Relaxed surfaces of Cu3Al (Fm-3m)

Miller indices refer to the conventional cell with roughly a = 5.8 Å. A slab's termination, or an adsorbate's site, needn't be the most stable one. Unless it was free, the lattice is the bulk crystal's, which may come from another functional.

A (110) slab (4 Al and 12 Cu atoms), relaxed in r2SCAN:
16
Lattice="4.0882 0 0 0 5.7816 0 0 0 20.2723" pbc="T T F"
Al 0 2.891 6.835
Cu 0 0 7.137
Cu 2.044 1.553 7.186
Cu 2.044 4.228 7.186
Cu 0 1.558 9.009
Cu 0 4.223 9.009
Al 2.044 0 9.104
Cu 2.044 2.891 9.353
Cu 0 0 10.92
Al 0 2.891 11.168
Cu 2.044 1.332 11.264
Cu 2.044 4.449 11.264
Cu 0 1.337 13.086
Cu 2.044 2.891 13.135
Cu 0 4.444 13.086
Al 2.044 0 13.437

A (110) slab with S added as an adsorbate (8 Al, 24 Cu and 1 S atoms), relaxed in r2SCAN with the first 16 atoms held:
33
Lattice="4.0882 5.7816 0 -4.0882 5.7816 0 0 0 20.2723" pbc="T T F"
Al 0 2.891 5.585
Al 0 8.672 5.585
Cu 0 0 5.887
Cu -2.044 4.228 5.936
Cu 2.044 4.228 5.936
Cu 0 5.782 5.887
Cu -2.044 7.335 5.936
Cu 2.044 7.335 5.936
Cu 0 1.558 7.759
Cu 0 4.223 7.759
Cu 0 7.34 7.759
Cu 0 10.005 7.759
Al -2.044 5.782 7.854
Al 2.044 5.782 7.854
Cu -2.044 2.891 8.103
Cu 2.044 2.891 8.103
Cu 0 0 9.633
Cu 0 5.781 9.723
Al 0 2.867 9.882
Al 0 8.696 9.883
Cu -2.043 4.462 10.045
Cu 2.043 4.462 10.045
Cu -2.043 7.1 10.045
Cu 2.043 7.1 10.045
Cu 0 1.313 11.849
Cu 0 4.245 11.832
Cu 0 7.317 11.833
Cu 0 10.25 11.849
Cu -2.044 2.891 11.883
Cu 2.044 2.891 11.883
Al -2.011 5.781 12.236
Al 2.011 5.781 12.236
S 0 5.78 13.573

A (110) slab with S added as an adsorbate (8 Al, 24 Cu and 1 S atoms), relaxed in r2SCAN with the first 16 atoms held:
33
Lattice="4.0882 5.7816 0 -4.0882 5.7816 0 0 0 20.2723" pbc="T T F"
Al 0 2.891 5.585
Al 0 8.672 5.585
Cu 0 0 5.887
Cu -2.044 4.228 5.936
Cu 2.044 4.228 5.936
Cu 0 5.782 5.887
Cu -2.044 7.335 5.936
Cu 2.044 7.335 5.936
Cu 0 1.558 7.759
Cu 0 4.223 7.759
Cu 0 7.34 7.759
Cu 0 10.005 7.759
Al -2.044 5.782 7.854
Al 2.044 5.782 7.854
Cu -2.044 2.891 8.103
Cu 2.044 2.891 8.103
Cu -0.006 5.745 9.698
Cu 0.006 11.527 9.698
Al 0.008 2.939 9.908
Al -0.008 8.721 9.908
Cu -2.044 4.422 10.005
Cu -2.044 7.123 9.982
Cu 2.044 7.123 10.012
Cu 2.044 4.473 10.059
Cu 0.043 1.352 11.784
Cu -0.043 7.133 11.784
Cu -2.044 2.923 11.907
Cu -2.044 8.524 11.907
Cu 0.101 4.444 11.957
Cu -0.101 10.225 11.957
Al -2.044 5.713 12.154
Al 2.044 6.124 12.31
S 2.044 4.244 13.522
